Relaxed structures: Im-3m Na(110) on Pm-3m LaMg(110)

11 cells of Na(110) on 6 of LaMg(110), with [1-13] along [1-11]; the film is strained by −1.0% and −1.0% in the plane and +1.1% along its normal. The learned potential PET-MAD placed the film on the substrate, for up to three pairs of terminations. DFT then relaxed up to 6 Å on each side of the interface, with the rest of the substrate held and the rest of the film rigid, and the same atoms of each slab alone.

The interface (La30Mg30Na44), relaxed in r2SCAN+rVV10:
104
Lattice="3.9634 5.6052 0 -15.8538 11.2103 0 0 0 36" pbc="T T F"
Mg -1.983 2.794 6.538
La -3.965 5.597 6.532
La -0.001 5.597 6.532
Mg -9.91 8.399 6.538
Mg -5.946 8.399 6.538
Mg -1.983 8.399 6.538
La -11.892 11.202 6.532
La -7.928 11.202 6.532
La -3.965 11.202 6.532
Mg -13.873 14.004 6.538
Mg -9.91 14.004 6.538
La -11.892 16.807 6.532
La -3.965 2.804 9.247
La -0.001 2.804 9.247
Mg -5.942 5.608 9.215
Mg -1.978 5.608 9.215
Mg 1.985 5.608 9.215
La -11.892 8.409 9.247
La -7.928 8.409 9.247
La -3.965 8.409 9.247
Mg -13.868 11.213 9.215
Mg -9.905 11.213 9.215
Mg -5.942 11.213 9.215
La -11.892 14.015 9.247
La 0 0 12.03
Mg -1.982 2.803 12.03
Mg 1.982 2.803 12.03
La -7.927 5.605 12.03
La -3.964 5.605 12.03
La 0 5.605 12.03
Mg -9.909 8.408 12.03
Mg -5.945 8.408 12.03
Mg -1.982 8.408 12.03
La -11.89 11.21 12.03
La -7.927 11.21 12.03
Mg -9.909 14.013 12.03
Mg -1.949 5.634 14.744
Mg -13.87 11.228 14.675
La 0.024 2.841 14.803
Mg -5.947 5.6 14.819
Mg 2.03 5.633 14.807
La -3.977 8.411 14.84
Mg -9.957 11.197 14.828
Mg -5.975 11.223 14.752
La -11.885 14.021 14.84
La -7.96 13.998 14.798
La -3.942 2.823 14.872
La -7.923 8.405 14.886
La -3.835 5.519 17.469
La 0.015 5.816 17.476
La -7.936 10.974 17.497
La -15.644 11.212 17.456
La -12.123 11.178 17.48
La -4.076 11.266 17.472
Mg -1.735 2.816 17.697
Mg 1.949 2.998 17.668
Mg -10.153 8.366 17.665
Mg -2.086 8.528 17.699
Mg -9.882 13.778 17.676
Mg -5.817 8.257 17.783
Na -3.779 2.963 20.392
Na -8.265 8.209 20.419
Na -7.635 12.844 20.622
Na -0.567 4.219 20.688
Na -6.004 5.599 20.683
Na 2.55 6.034 20.697
Na -2.911 7.234 20.691
Na -5.377 9.905 20.748
Na -10.584 10.865 20.721
Na -13.63 13.085 20.696
Na -10.442 14.966 20.677
Na -3.223 5.035 23.527
Na -0.03 6.652 23.526
Na -8.147 10.302 23.521
Na 2.519 4.074 23.643
Na -8.909 6.313 23.587
Na -5.662 7.693 23.629
Na -0.702 2.492 23.706
Na -11.451 8.815 23.706
Na -2.522 9.249 23.657
Na -14.008 11.246 23.664
Na -10.732 12.845 23.657
Na -3.558 3.116 26.629
Na -0.315 4.645 26.629
Na -6.08 5.664 26.629
Na 2.927 6.174 26.629
Na -2.838 7.193 26.629
Na -8.603 8.212 26.629
Na -5.36 9.741 26.629
Na -11.125 10.76 26.629
Na -7.882 12.289 26.629
Na -13.647 13.308 26.629
Na -10.404 14.836 26.629
Na -0.676 2.611 29.619
Na 2.567 4.14 29.619
Na -3.198 5.159 29.619
Na 0.045 6.687 29.619
Na -5.72 7.707 29.619
Na -11.485 8.726 29.619
Na -2.477 9.235 29.619
Na -8.242 10.254 29.619
Na -14.007 11.273 29.619
Na -4.999 11.783 29.619
Na -10.764 12.802 29.619

The strained slab of Im-3m Na(110) alone (Na44), relaxed in r2SCAN+rVV10:
44
Lattice="3.9634 5.6052 0 -15.8538 11.2103 0 0 0 22.4" pbc="T T F"
Na -3.562 3.118 6.715
Na -0.319 4.647 6.715
Na -6.084 5.666 6.715
Na 2.923 6.175 6.715
Na -2.842 7.194 6.715
Na -8.607 8.213 6.715
Na -5.364 9.742 6.715
Na -11.129 10.761 6.715
Na -7.886 12.29 6.715
Na -13.651 13.309 6.715
Na -10.408 14.838 6.715
Na -0.68 2.608 9.707
Na 2.563 4.137 9.707
Na -3.202 5.156 9.707
Na 0.041 6.685 9.707
Na -5.724 7.704 9.707
Na -11.489 8.723 9.707
Na -2.481 9.233 9.707
Na -8.246 10.252 9.707
Na -14.011 11.271 9.707
Na -5.003 11.78 9.707
Na -10.768 12.8 9.707
Na -3.561 3.112 12.696
Na -0.318 4.641 12.696
Na -6.083 5.66 12.696
Na 2.925 6.17 12.696
Na -2.841 7.189 12.696
Na -8.606 8.208 12.696
Na -5.363 9.737 12.696
Na -11.128 10.756 12.696
Na -7.885 12.285 12.696
Na -13.65 13.304 12.696
Na -10.407 14.832 12.696
Na -0.679 2.607 15.685
Na 2.564 4.136 15.685
Na -3.201 5.155 15.685
Na 0.042 6.684 15.685
Na -5.723 7.703 15.685
Na -11.488 8.722 15.685
Na -2.48 9.231 15.685
Na -8.245 10.25 15.685
Na -14.01 11.27 15.685
Na -5.002 11.779 15.685
Na -10.767 12.798 15.685
